Relaxed structures from a DFT study of an O vacancy near the interface of SiO2 on Si(001)

They can include metastable forms and reference structures, such as a clean host or a free molecule. Learned potentials proposed many of the starting structures, and made any amorphous part.

A periodic cell (H6O85Si166, charge +2), relaxed in r2SCAN:
257
Lattice="12.1738 0 0 0 12.1738 0 -0.3008 0.1299 29.8115" pbc="T T T"
O 0.99 8.331 -0.002
O 3.94 1.412 0.118
O 6.008 6.08 0.092
Si 9.384 11.284 0.104
Si 2.486 8.96 0.368
O 10.436 10.09 0.419
Si 2.392 0.958 0.472
Si 5.478 1.937 0.511
Si 4.514 5.561 0.6
Si 11.742 7.673 0.592
Si 7.148 10.584 0.63
Si 11.896 3.896 0.684
Si 7.491 6.633 0.671
Si 9.521 3.267 0.919
O 9.951 0.278 1.063
Si 2.388 11.01 1.668
Si 3.552 7.35 1.812
Si 6.175 0.124 1.906
Si 1.173 2.453 1.895
Si 7.23 8.606 1.931
Si 10.93 9.454 1.872
Si 4.922 3.709 1.98
Si 12.129 5.86 1.963
Si 8.448 4.99 2.053
Si 9.722 1.39 2.244
Si 0.553 10.432 3.115
Si 4.234 11.586 3.12
Si 3 3.142 3.242
Si 1.795 6.645 3.227
Si 5.354 8.02 3.228
Si 9.08 9.104 3.307
Si 7.85 0.697 3.439
Si 11.656 1.802 3.431
Si 6.675 4.29 3.397
Si 10.291 5.565 3.382
Si 3.594 1.236 4.547
Si 1.161 8.565 4.522
Si 6.015 6.184 4.635
Si 4.794 9.823 4.617
Si 10.926 3.686 4.691
Si 2.417 4.909 4.683
Si 8.483 10.966 4.669
Si -0.001 12.117 4.705
Si 7.244 2.491 4.787
Si 9.691 7.361 4.75
Si 1.822 0.618 6
Si 5.368 1.85 6.016
Si 0.576 4.314 6.027
Si 4.231 5.535 6.027
Si 7.836 6.744 6.041
Si 11.561 7.988 6.005
Si 2.966 9.175 5.952
Si 6.632 10.376 6.003
Si 10.303 11.573 6.032
Si 9.105 3.085 6.07
Si 6.02 0.033 7.376
Si 9.704 1.24 7.395
Si 1.179 2.46 7.36
Si 4.805 3.685 7.384
Si 8.462 4.915 7.406
Si -0.034 6.147 7.376
Si 3.595 7.367 7.365
Si 7.235 8.566 7.404
Si 10.917 9.771 7.411
Si 2.396 10.978 7.376
Si 7.851 0.652 8.729
Si 11.525 1.872 8.737
Si 2.987 3.083 8.738
Si 10.309 5.532 8.736
Si 1.787 6.737 8.739
Si 4.203 11.587 8.745
Si 6.635 4.283 8.752
Si 5.418 7.945 8.759
Si 9.074 9.159 8.761
Si 0.562 10.41 8.752
Si -0.046 0.067 10.113
Si 3.589 1.254 10.099
Si 7.258 2.47 10.115
Si 10.923 3.704 10.103
Si 2.394 4.906 10.106
Si 6.011 6.1 10.128
Si 9.664 7.316 10.121
Si 1.151 8.558 10.083
Si 4.812 9.774 10.112
Si 8.463 11.01 10.096
Si 2.969 9.145 11.443
Si 1.764 0.673 11.486
Si 5.416 1.858 11.45
Si 9.089 3.113 11.464
Si 0.594 4.286 11.472
Si 4.198 5.497 11.517
Si 7.845 6.689 11.503
Si 11.504 7.936 11.453
Si 6.632 10.412 11.462
Si 10.28 11.645 11.453
Si 6.018 0.063 12.835
Si 9.7 1.31 12.828
Si -0.015 6.111 12.805
Si 3.553 7.348 12.846
Si 7.206 8.558 12.778
Si 10.853 9.78 12.753
Si 2.352 10.969 12.767
Si 1.204 2.494 12.899
Si 4.824 3.646 12.859
Si 8.464 4.872 12.915
Si 9.009 9.216 14.121
Si 0.509 10.335 14.098
Si 4.151 11.562 14.137
Si 7.847 0.762 14.172
Si 11.511 1.921 14.221
Si 10.38 5.514 14.197
Si 5.393 7.987 14.172
Si 3.066 3.021 14.299
Si 6.605 4.232 14.287
Si 1.758 6.695 14.261
Si 9.737 7.414 15.419
Si 8.377 11.072 15.442
Si -0.091 12.166 15.422
Si 5.989 6.168 15.489
Si 4.786 9.792 15.548
Si 3.599 1.107 15.637
Si 2.521 4.895 15.622
Si 1.061 8.546 15.551
Si 10.937 3.723 15.661
Si 7.166 2.402 15.766
Si 7.96 6.611 16.667
Si 10.288 11.454 16.734
Si 1.776 0.114 16.826
Si 2.839 9.356 16.839
Si 6.446 10.94 16.799
Si 8.901 3.568 16.927
Si 11.256 8.47 16.91
Si 5.543 1.061 17.01
Si 0.693 4.338 16.964
Si 4.33 5.579 17.036
O 8.307 5.086 17.13
O 10.755 9.971 17.251
O 2.327 10.826 17.322
O 0.417 5.797 17.63
H 4.822 4.343 17.715
H 10.042 0.163 17.903
O 7.858 7.655 17.906
O 1.253 0.77 18.217
O 1.03 3.353 18.217
O 3.081 8.422 18.168
O 6.891 10.173 18.189
O 11.336 7.847 18.407
O 9.218 3.129 18.469
Si 4.155 7.301 18.683
Si 7.039 8.69 18.839
Si 11.714 6.351 18.875
O 10.381 5.465 19.002
O 5.549 8.081 18.973
Si 1.571 2.095 19.078
Si 4.594 1.347 19.207
O 3.186 2.194 19.239
Si 9.672 4.164 19.65
O 4.311 12.011 19.771
O 3.719 6.706 20.143
O 5.616 2.134 20.18
O 0.413 6.359 20.21
O 7.854 8.818 20.218
O 0.778 1.98 20.481
O 10.766 3.423 20.54
O 8.418 4.677 20.498
H 2.104 11.013 20.54
O 6.07 5.712 20.847
O 7.981 1.405 21.035
Si 3.43 11.394 21.019
O 10.584 0.871 21.164
Si 11.529 2.193 21.23
H 2.314 8.06 21.195
O 8.782 11.1 21.21
Si 4.695 6.353 21.416
Si 6.55 1.992 21.496
Si 7.261 4.905 21.584
Si 8.116 9.674 21.573
Si 9.106 0.431 21.677
Si 0.492 6.911 21.727
O 4.158 10.1 21.662
O 1.633 8.044 21.874
O 3.311 0.38 22.146
O 6.74 3.469 22.123
O 11.236 7.532 22.137
O 5.042 7.714 22.2
O 3.978 5.247 22.343
O 6.683 9.851 22.282
O 5.839 1.032 22.6
O 9.111 8.93 22.585
Si 5.204 9.279 22.572
O 0.778 5.619 22.657
O 11.755 2.622 22.773
O 7.724 5.774 22.872
Si 4.315 1.125 23.168
O 3.913 2.683 23.167
O 8.971 0.607 23.283
O 9.939 4.538 23.275
Si 10.315 8.148 23.301
Si 3.871 4.224 23.595
Si 10.988 3.484 23.912
Si 8.899 5.57 23.97
Si 1.07 5.271 24.2
O 9.661 6.975 24.229
O 4.958 9.461 24.171
O 2.454 4.471 24.32
O 11.229 9.092 24.258
O 11.159 0.172 24.561
O 4.201 0.409 24.623
Si 9.748 0.949 24.649
O 5.042 4.524 24.684
O 10.098 2.511 24.839
O -0.092 4.296 24.781
O 1.623 12.018 24.918
O 1.119 6.642 25.04
O 4.794 7.079 25.104
O 8.34 4.96 25.363
Si 5.419 8.537 25.422
O 7.045 8.539 25.584
Si 0.169 12.14 25.625
Si 3.031 12.274 25.694
Si 4.932 5.653 25.839
O 8.849 0.527 25.908
Si 11.156 9.365 25.861
O 9.568 9.487 26.141
O -0.219 10.712 26.327
Si 1.086 7.364 26.481
O 2.227 8.512 26.5
O 0.286 1.306 26.581
O 2.894 1.414 26.649
Si 8.049 9.275 26.629
O 6.257 5.797 26.747
O 11.828 8.11 26.662
O 3.235 11.015 26.687
Si 7.66 5.005 26.828
O 3.66 5.29 26.752
O 4.791 9.005 26.846
O 7.406 10.739 26.907
Si 3.291 9.492 27.211
Si 8.149 12.137 27.228
Si 1.56 1.937 27.408
O 7.2 3.555 27.4
O 1.752 3.555 27.601
O 1.362 6.209 27.611
Si 2.468 5.018 27.792
O 8.692 5.785 27.822
O 7.076 1.005 27.859
O 8.159 8.412 27.994
O 9.271 11.852 28.369
Si 7.028 2.458 28.591
Si 8.743 7.116 28.776
O 3.023 9.406 28.816
O 1.344 1.215 28.852
H -0.179 4.277 29.09
H 6.04 10.495 29.214
O 3.175 5.157 29.258
O 10.282 7.395 29.296
O 8.358 2.724 29.494

A periodic cell (H6O85Si166, charge +1, net moment 1 μB), relaxed in r2SCAN:
257
Lattice="12.1738 0 0 0 12.1738 0 -0.3008 0.1299 29.8115" pbc="T T T"
O 0.934 8.349 0.013
O 5.943 6.075 0.103
Si 9.322 11.294 0.082
O 3.683 1.312 0.392
Si 2.437 8.946 0.405
Si 2.08 0.875 0.589
Si 4.447 5.58 0.611
Si 7.105 10.509 0.597
O 9.569 0.585 0.715
Si 7.436 6.631 0.653
Si 11.683 7.751 0.661
O 10.486 10.387 0.705
Si 11.865 3.986 0.755
Si 9.501 3.464 0.948
Si 5.02 1.728 1.179
Si 2.249 10.944 1.724
Si 3.493 7.344 1.841
Si 7.187 8.574 1.945
Si 1.026 2.459 1.958
Si 12.062 5.934 2.013
Si 10.902 9.48 2.014
Si 6.129 12.092 2.03
Si 9.555 1.466 2.108
Si 4.796 3.805 2.111
Si 8.384 5.082 2.123
Si 4.091 11.523 3.2
Si 2.857 3.118 3.33
Si 1.743 6.649 3.282
Si 5.304 8.004 3.254
Si 0.508 10.382 3.266
Si 11.485 1.753 3.402
Si 9.015 9.086 3.363
Si 7.814 0.687 3.458
Si 6.633 4.301 3.459
Si 10.238 5.6 3.452
Si 3.511 1.217 4.593
Si 1.122 8.526 4.613
Si 10.831 3.661 4.686
Si 2.337 4.918 4.737
Si 5.957 6.188 4.682
Si 4.733 9.776 4.673
Si 8.433 10.956 4.7
Si 12.085 12.127 4.736
Si 7.183 2.476 4.81
Si 9.634 7.366 4.823
Si 1.738 0.617 6.04
Si 5.308 1.831 6.04
Si 0.484 4.284 6.047
Si 2.915 9.145 6.027
Si 6.579 10.371 6.036
Si 9.04 3.071 6.101
Si 4.169 5.526 6.067
Si 7.776 6.737 6.094
Si 11.507 7.975 6.075
Si 10.245 11.556 6.079
Si 9.648 1.229 7.421
Si 1.12 2.459 7.393
Si 4.755 3.674 7.402
Si 8.406 4.9 7.438
Si 12.078 6.117 7.41
Si 3.549 7.343 7.421
Si 7.183 8.561 7.438
Si 2.332 10.972 7.402
Si 5.964 12.195 7.4
Si 10.867 9.763 7.458
Si 7.802 0.637 8.754
Si 11.474 1.856 8.766
Si 2.937 3.078 8.76
Si 6.579 4.268 8.779
Si 10.251 5.513 8.771
Si 1.728 6.715 8.773
Si 5.372 7.935 8.798
Si 9.024 9.144 8.797
Si 0.517 10.399 8.79
Si 4.15 11.575 8.766
Si -0.09 0.056 10.142
Si 3.547 1.246 10.109
Si 7.216 2.456 10.133
Si 10.882 3.689 10.129
Si 2.359 4.896 10.135
Si 1.108 8.546 10.113
Si 4.764 9.766 10.136
Si 8.415 10.997 10.121
Si 5.974 6.089 10.156
Si 9.622 7.302 10.153
Si 1.736 0.66 11.499
Si 5.377 1.843 11.463
Si 9.047 3.1 11.484
Si 0.555 4.273 11.492
Si 4.157 5.492 11.542
Si 7.803 6.673 11.528
Si 11.464 7.927 11.473
Si 2.934 9.134 11.465
Si 6.591 10.393 11.479
Si 10.241 11.624 11.473
Si 9.668 1.296 12.837
Si -0.041 6.105 12.82
Si 7.174 8.546 12.804
Si 10.816 9.765 12.783
Si 2.321 10.961 12.788
Si 5.981 12.22 12.844
Si 1.183 2.48 12.906
Si 4.8 3.635 12.866
Si 8.438 4.861 12.936
Si 3.525 7.346 12.875
Si 8.976 9.194 14.135
Si 0.485 10.326 14.102
Si 7.816 0.744 14.17
Si 11.493 1.897 14.217
Si 10.352 5.515 14.195
Si 5.367 7.972 14.19
Si 4.131 11.55 14.153
Si 3.047 3.004 14.302
Si 6.573 4.219 14.296
Si 1.727 6.695 14.264
Si 8.361 11.066 15.445
Si -0.108 12.154 15.433
Si 5.979 6.155 15.511
Si 9.71 7.399 15.451
Si 10.939 3.714 15.627
Si 2.506 4.888 15.605
Si 1.04 8.548 15.566
Si 4.768 9.78 15.57
Si 3.592 1.1 15.654
Si 7.146 2.383 15.761
Si 7.946 6.574 16.679
Si 10.268 11.443 16.736
Si 1.769 0.104 16.821
Si 2.818 9.353 16.83
Si 6.44 10.923 16.794
Si 8.911 3.539 16.861
Si 0.695 4.319 16.937
Si 11.242 8.468 16.894
Si 5.542 1.043 17.032
Si 4.301 5.561 17.024
O 8.311 5.044 17.142
O 10.72 9.961 17.264
O 2.316 10.822 17.338
O 0.417 5.787 17.588
H 4.782 4.337 17.732
H 10.021 0.155 17.904
O 7.846 7.595 17.947
O 1.253 0.77 18.212
O 1.068 3.359 18.207
O 3.045 8.412 18.165
O 6.905 10.147 18.177
O 9.32 3.066 18.375
O 11.349 7.848 18.399
Si 4.132 7.296 18.645
Si 11.74 6.354 18.839
Si 7.021 8.666 18.826
O 5.518 8.086 18.946
O 10.41 5.466 18.996
Si 1.595 2.091 19.061
Si 4.629 1.339 19.249
O 3.205 2.161 19.267
Si 9.696 4.128 19.549
O 4.384 12.009 19.856
O 3.706 6.71 20.122
O 5.627 2.156 20.234
O 0.481 6.367 20.151
O 7.797 8.808 20.232
O 8.358 4.583 20.297
O 0.793 1.982 20.462
O 10.756 3.417 20.5
H 2.206 10.95 20.616
O 6.038 5.691 20.698
O 10.589 0.865 21.103
O 8.023 1.543 21.121
H 2.547 7.903 21.068
O 8.609 11.193 21.054
Si 3.531 11.338 21.091
Si 11.533 2.193 21.175
Si 7.282 4.955 21.412
Si 4.702 6.317 21.361
Si 8.12 9.723 21.527
Si 9.102 0.446 21.613
Si 6.568 2.092 21.55
Si 0.622 7.001 21.627
O 4.289 10.045 21.703
O 1.901 7.968 21.78
O 11.485 7.881 21.947
O 6.753 3.595 22.128
O 5.105 7.63 22.202
O 3.409 0.269 22.269
O 4.005 5.2 22.294
O 6.775 9.75 22.418
O 7.875 5.977 22.52
O 9.3 9.157 22.451
O 0.692 5.729 22.629
Si 5.279 9.178 22.629
O 5.89 1.151 22.694
O 11.767 2.661 22.706
O 3.808 2.649 23.138
Si 10.508 8.355 23.124
O 9.082 0.449 23.234
Si 4.354 1.136 23.241
O 9.892 4.532 23.195
Si 3.828 4.198 23.551
Si 8.982 5.777 23.68
Si 10.968 3.509 23.831
O 9.906 7.07 23.897
Si 1.03 5.331 24.147
O 2.41 4.52 24.245
O 11.318 9.226 24.229
O 4.983 9.284 24.232
O 11.431 0.235 24.36
Si 9.953 0.868 24.513
O 4.294 0.493 24.739
O 10.113 2.462 24.715
O -0.143 4.355 24.714
O 5.002 4.393 24.657
O 1.136 6.686 25.009
O 1.771 11.948 25.01
O 8.236 5.522 25.072
O 4.992 6.895 25.258
Si 5.471 8.409 25.509
Si 0.27 12.142 25.577
O 7.091 8.476 25.681
O 9.272 0.282 25.837
Si 11.179 9.397 25.838
Si 3.147 12.268 25.809
Si 5.01 5.419 25.903
O 9.587 9.404 26.127
O -0.255 10.776 26.306
O 0.332 1.311 26.532
Si 1.122 7.386 26.457
O 2.264 8.535 26.496
Si 7.92 5.159 26.592
O 11.871 8.149 26.633
Si 8.066 9.33 26.649
O 2.925 1.367 26.805
O 8.351 3.626 26.798
O 3.692 5.144 26.782
O 6.32 5.268 26.838
O 7.434 10.833 26.75
O 3.408 10.991 26.765
O 4.821 8.887 26.921
Si 8.402 12.078 27.119
Si 3.343 9.458 27.265
Si 1.541 1.907 27.463
O 1.714 3.527 27.644
O 8.737 6.12 27.616
O 1.401 6.203 27.557
O 7.67 1.244 27.692
Si 2.46 4.979 27.795
Si 8.665 2.547 27.946
O 8.118 8.651 28.126
O 9.351 11.521 28.313
Si 8.697 7.268 28.772
O 1.219 1.185 28.889
O 3.003 9.374 28.856
H -0.213 4.34 29.153
H 5.955 10.478 29.201
O 3.124 5.15 29.276
O 8.355 3.27 29.372
O 10.21 7.538 29.352

A periodic cell (H6O85Si166, charge +2), relaxed in r2SCAN:
257
Lattice="12.1738 0 0 0 12.1738 0 -0.3008 0.1299 29.8115" pbc="T T T"
O 0.947 8.338 -0.003
O 5.952 6.047 0.085
Si 9.306 11.281 0.102
O 3.69 1.297 0.382
Si 2.447 8.942 0.401
Si 2.089 0.86 0.596
Si 4.448 5.575 0.614
Si 7.436 6.62 0.644
Si 11.7 7.736 0.648
O 10.479 10.341 0.647
Si 7.093 10.495 0.606
O 9.58 0.555 0.758
Si 11.924 3.978 0.777
Si 9.592 3.436 1.019
Si 5.015 1.716 1.191
Si 2.255 10.932 1.726
Si 3.503 7.342 1.838
Si 7.191 8.558 1.946
Si 1.05 2.434 1.982
Si 12.08 5.935 2.016
Si 10.907 9.469 1.988
Si 6.133 12.087 2.04
Si 4.798 3.795 2.114
Si 8.383 5.058 2.1
Si 9.577 1.429 2.158
Si 4.092 11.516 3.208
Si 2.869 3.107 3.35
Si 1.758 6.646 3.286
Si 5.309 7.995 3.257
Si 0.505 10.374 3.256
Si 11.508 1.738 3.43
Si 10.244 5.582 3.439
Si 9.027 9.078 3.351
Si 7.811 0.675 3.48
Si 6.638 4.287 3.457
Si 3.521 1.206 4.607
Si 1.125 8.521 4.609
Si 10.838 3.653 4.693
Si 2.346 4.915 4.743
Si 5.968 6.179 4.68
Si 4.742 9.768 4.676
Si 8.441 10.939 4.706
Si 12.098 12.105 4.75
Si 7.187 2.471 4.821
Si 9.638 7.353 4.811
Si 2.918 9.14 6.026
Si 6.586 10.362 6.042
Si 1.748 0.605 6.051
Si 5.315 1.824 6.051
Si 9.047 3.064 6.108
Si 0.492 4.278 6.052
Si 4.18 5.519 6.07
Si 7.784 6.73 6.093
Si 11.511 7.962 6.069
Si 10.251 11.544 6.086
Si 9.655 1.22 7.425
Si 1.126 2.451 7.397
Si 4.761 3.669 7.409
Si 8.413 4.895 7.441
Si 12.084 6.111 7.412
Si 3.558 7.338 7.42
Si 7.191 8.552 7.441
Si 2.342 10.961 7.41
Si 5.973 12.186 7.406
Si 10.872 9.749 7.459
Si 7.809 0.631 8.759
Si 11.48 1.849 8.769
Si 2.942 3.073 8.764
Si 6.586 4.264 8.783
Si 10.257 5.508 8.774
Si 1.735 6.71 8.772
Si 5.378 7.93 8.8
Si 9.03 9.136 8.8
Si 0.522 10.388 8.792
Si 4.159 11.568 8.771
Si -0.084 0.048 10.143
Si 3.553 1.241 10.112
Si 7.223 2.452 10.135
Si 10.887 3.684 10.131
Si 2.365 4.892 10.137
Si 1.115 8.539 10.116
Si 4.772 9.76 10.14
Si 8.422 10.99 10.123
Si 5.979 6.085 10.159
Si 9.629 7.296 10.157
Si 1.741 0.654 11.5
Si 5.382 1.84 11.464
Si 9.053 3.097 11.485
Si 0.559 4.27 11.493
Si 4.162 5.489 11.543
Si 7.808 6.67 11.53
Si 11.47 7.921 11.475
Si 2.94 9.129 11.467
Si 6.598 10.389 11.482
Si 10.246 11.619 11.475
Si 9.673 1.292 12.836
Si -0.036 6.101 12.823
Si 7.18 8.542 12.806
Si 10.821 9.761 12.784
Si 2.327 10.957 12.788
Si 5.987 12.218 12.844
Si 1.188 2.476 12.906
Si 4.805 3.633 12.867
Si 8.443 4.858 12.938
Si 3.53 7.342 12.879
Si 8.981 9.192 14.137
Si 0.49 10.322 14.101
Si 7.821 0.743 14.17
Si 11.497 1.894 14.215
Si 10.356 5.513 14.197
Si 5.373 7.971 14.191
Si 4.137 11.549 14.152
Si 3.052 3.003 14.301
Si 6.578 4.218 14.296
Si 1.732 6.692 14.267
Si 8.366 11.066 15.446
Si -0.104 12.151 15.43
Si 5.986 6.154 15.513
Si 9.715 7.399 15.453
Si 3.596 1.1 15.65
Si 10.942 3.71 15.627
Si 2.51 4.884 15.608
Si 1.044 8.546 15.567
Si 4.773 9.78 15.569
Si 7.152 2.385 15.76
Si 7.952 6.573 16.683
Si 10.274 11.444 16.735
Si 1.773 0.105 16.815
Si 2.822 9.357 16.826
Si 6.444 10.926 16.792
Si 8.916 3.538 16.863
Si 0.695 4.317 16.936
Si 11.245 8.469 16.895
Si 5.546 1.048 17.027
Si 4.306 5.562 17.024
O 8.321 5.045 17.15
O 10.724 9.962 17.267
O 2.321 10.825 17.336
O 0.413 5.788 17.58
H 4.787 4.343 17.742
H 10.026 0.158 17.902
O 7.851 7.596 17.952
O 1.255 0.773 18.205
O 1.057 3.364 18.217
O 3.05 8.42 18.164
O 6.909 10.151 18.177
O 9.325 3.064 18.379
O 11.346 7.847 18.401
Si 4.137 7.303 18.638
Si 11.744 6.354 18.835
Si 7.025 8.67 18.823
O 10.42 5.461 19.012
O 5.523 8.089 18.952
Si 1.591 2.092 19.057
Si 4.628 1.352 19.239
O 3.201 2.168 19.267
Si 9.699 4.124 19.552
O 4.388 12.022 19.85
O 0.494 6.372 20.143
O 3.703 6.722 20.117
O 5.62 2.17 20.235
O 7.803 8.821 20.232
O 8.361 4.582 20.303
O 0.788 1.967 20.46
O 10.747 3.404 20.514
H 2.206 10.951 20.599
O 6.039 5.706 20.694
O 8.018 1.566 21.132
H 2.549 7.934 21.057
O 8.59 11.215 21.079
Si 3.53 11.343 21.073
O 10.583 0.861 21.151
Si 11.536 2.186 21.18
Si 7.278 4.963 21.404
Si 4.699 6.329 21.351
Si 8.118 9.732 21.526
Si 9.084 0.465 21.635
Si 6.557 2.108 21.55
Si 0.633 7.014 21.612
O 4.294 10.051 21.683
O 1.903 7.991 21.771
O 11.488 7.882 21.94
O 6.742 3.611 22.134
O 5.098 7.633 22.209
O 3.402 0.265 22.263
O 4.004 5.206 22.282
O 9.31 9.181 22.448
O 6.779 9.744 22.427
O 7.874 5.986 22.518
O 0.709 5.747 22.624
Si 5.276 9.186 22.613
O 5.88 1.167 22.699
O 11.787 2.658 22.713
O 3.79 2.655 23.134
O 9.942 4.574 23.136
Si 10.519 8.377 23.109
Si 4.339 1.142 23.229
O 9.035 0.488 23.267
Si 3.824 4.205 23.533
Si 9.015 5.795 23.636
Si 10.993 3.544 23.803
O 9.9 7.103 23.899
Si 1.043 5.356 24.141
O 11.337 9.241 24.218
O 4.974 9.31 24.22
O 2.421 4.543 24.251
O 11.357 0.26 24.42
Si 9.905 0.945 24.528
O 5 4.405 24.646
O 4.268 0.508 24.735
O 10.096 2.538 24.705
O -0.133 4.381 24.708
O 8.307 5.469 25.049
O 1.143 6.707 25.008
O 1.728 11.982 25.012
O 4.929 6.92 25.245
Si 5.444 8.426 25.489
Si 0.237 12.165 25.603
O 7.074 8.441 25.659
Si 3.116 0.111 25.799
Si 11.185 9.405 25.823
O 9.176 0.474 25.895
Si 4.966 5.445 25.875
O 9.581 9.433 26.088
O 11.899 10.788 26.322
Si 7.892 5.213 26.546
Si 1.118 7.398 26.458
O 2.256 8.549 26.506
O 0.299 1.329 26.566
O 11.86 8.157 26.627
Si 8.067 9.288 26.609
O 7.428 10.798 26.72
O 2.904 1.381 26.804
O 8.181 3.593 26.776
O 3.687 5.133 26.791
O 6.306 5.328 26.797
O 3.381 11.008 26.754
O 4.819 8.918 26.907
Si 8.358 12.044 27.107
Si 3.337 9.477 27.263
Si 1.528 1.916 27.479
O 8.742 6.057 27.625
O 1.395 6.212 27.557
O 7.498 1.175 27.724
O 1.697 3.536 27.656
Si 2.448 4.986 27.802
Si 8.103 2.607 27.971
O 8.145 8.609 28.08
O 9.311 11.608 28.323
Si 8.713 7.242 28.771
O 1.211 1.191 28.903
O 3.015 9.388 28.856
H -0.221 4.296 29.153
H 5.962 10.477 29.194
O 8.541 3.134 29.35
O 3.119 5.152 29.279
O 10.227 7.502 29.335
